Relaxed structures from a DFT study of these cases:
- a parallel bilayer of BN in Ab Bc stacking; sites lettered from the bottom, anions in capitals
- a parallel bilayer of BN midway between Ab Bc and Ab Ca stacking; sites lettered from the bottom, anions in capitals
- a parallel bilayer of BN in Ab Ab stacking; sites lettered from the bottom, anions in capitals
- a parallel bilayer of BN sliding from Ab Bc to Ab Ca stacking; sites lettered from the bottom, anions in capitals
- a parallel bilayer of BN with its upper layer shifted 1/6 of the cell's long diagonal from Ab Ab stacking; sites lettered from the bottom, anions in capitals
- a parallel bilayer of BN with its upper layer shifted 5/12 of the cell's long diagonal from Ab Ab stacking; sites lettered from the bottom, anions in capitals

They can include metastable forms, forms that only their symmetry keeps from distorting, and reference structures, such as a clean host or a free molecule. Many lattices were held, and may come from another functional.

A free-standing sheet (2 B and 2 N atoms), relaxed in r2SCAN+rVV10:
4
Lattice="2.1632 -1.2489 0 2.1632 1.2489 0 0 0 18" pbc="T T F"
N 0 0 7.21
B 1.442 0 7.212
N 0 0 10.79
B 1.442 0 10.788

A free-standing sheet (2 B and 2 N atoms), relaxed in r2SCAN+rVV10 with the layers' lateral shift held:
4
Lattice="2.1632 -1.2489 0 2.1632 1.2489 0 0 0 18" pbc="T T F"
N 0 0 7.28
B 1.442 0 7.282
N 0.721 0 10.719
B 2.163 0 10.718

A free-standing sheet (2 B and 2 N atoms), relaxed in r2SCAN+rVV10 with the layers' lateral shift held:
4
Lattice="2.1632 -1.2489 0 2.1632 1.2489 0 0 0 18" pbc="T T F"
N 0 0 7.342
B 1.442 0 7.344
N 1.803 0 10.657
B 3.245 0 10.656

A free-standing sheet (2 B and 2 N atoms), relaxed in rev-vdW-DF2:
4
Lattice="2.1726 -1.2544 0 2.1726 1.2544 0 0 0 18" pbc="T T F"
N 0 0 7.218
B 1.448 0 7.219
N 0 0 10.782
B 1.448 0 10.781

A free-standing sheet (2 B and 2 N atoms), relaxed in rev-vdW-DF2 with the layers' lateral shift held:
4
Lattice="2.1726 -1.2544 0 2.1726 1.2544 0 0 0 18" pbc="T T F"
N 0 0 7.286
B 1.449 0 7.287
N 0.725 0 10.714
B 2.172 0 10.713

A free-standing sheet (2 B and 2 N atoms), relaxed in rev-vdW-DF2 with the layers' lateral shift held:
4
Lattice="2.1726 -1.2544 0 2.1726 1.2544 0 0 0 18" pbc="T T F"
N 0 0 7.347
B 1.448 0 7.348
N 1.81 0 10.653
B 3.259 0 10.652

A free-standing sheet (2 B and 2 N atoms), relaxed in optB86b-vdW:
4
Lattice="2.1739 -1.2551 0 2.1739 1.2551 0 0 0 18" pbc="T T F"
N 0 0 7.227
B 1.449 0 7.227
N 0 0 10.773
B 1.449 0 10.773

A free-standing sheet (2 B and 2 N atoms), relaxed in optB86b-vdW with the layers' lateral shift held:
4
Lattice="2.1739 -1.2551 0 2.1739 1.2551 0 0 0 18" pbc="T T F"
N 0 0 7.294
B 1.449 0 7.295
N 0.725 0 10.706
B 2.174 0 10.705

A free-standing sheet (2 B and 2 N atoms), relaxed in optB86b-vdW:
4
Lattice="2.1739 -1.2551 0 2.1739 1.2551 0 0 0 18" pbc="T T F"
N 0 0 7.366
B 1.449 0 7.368
N 1.449 0 10.633
B 2.899 0 10.633

A free-standing sheet (2 B and 2 N atoms), relaxed in optB86b-vdW with the layers' lateral shift held:
4
Lattice="2.1739 -1.2551 0 2.1739 1.2551 0 0 0 18" pbc="T T F"
N 0 0 7.356
B 1.449 0 7.357
N 1.811 0 10.644
B 3.261 0 10.644

A free-standing sheet (2 B and 2 N atoms), relaxed in optB86b-vdW with the layers' lateral shift held:
4
Lattice="2.1739 -1.2551 0 2.1739 1.2551 0 0 0 18" pbc="T T F"
N 0 0 7.347
B 1.449 0 7.348
N 2.174 0 10.653
B 3.623 0 10.652

A free-standing sheet (2 B and 2 N atoms), relaxed in LDA:
4
Lattice="2.156 -1.2447 0 2.156 1.2447 0 0 0 18" pbc="T T F"
N 0 0 7.209
B 1.437 0 7.21
N 0 0 10.791
B 1.437 0 10.79

A free-standing sheet (2 B and 2 N atoms), relaxed in LDA with the layers' lateral shift held:
4
Lattice="2.156 -1.2447 0 2.156 1.2447 0 0 0 18" pbc="T T F"
N 0 0 7.296
B 1.438 0 7.298
N 0.719 0 10.703
B 2.156 0 10.702

A free-standing sheet (2 B and 2 N atoms), relaxed in LDA with the layers' lateral shift held:
4
Lattice="2.156 -1.2447 0 2.156 1.2447 0 0 0 18" pbc="T T F"
N 0 0 7.374
B 1.437 0 7.376
N 1.796 0 10.626
B 3.234 0 10.624

A free-standing sheet (2 B and 2 N atoms), relaxed in r2SCAN+rVV10 with the layers' lateral shift held:
4
Lattice="2.1632 -1.2489 0 2.1632 1.2489 0 0 0 18" pbc="T T F"
N 2.163 -1.249 7.313
B 1.442 0 7.315
N 2.163 0.312 10.687
B 3.605 0.313 10.685
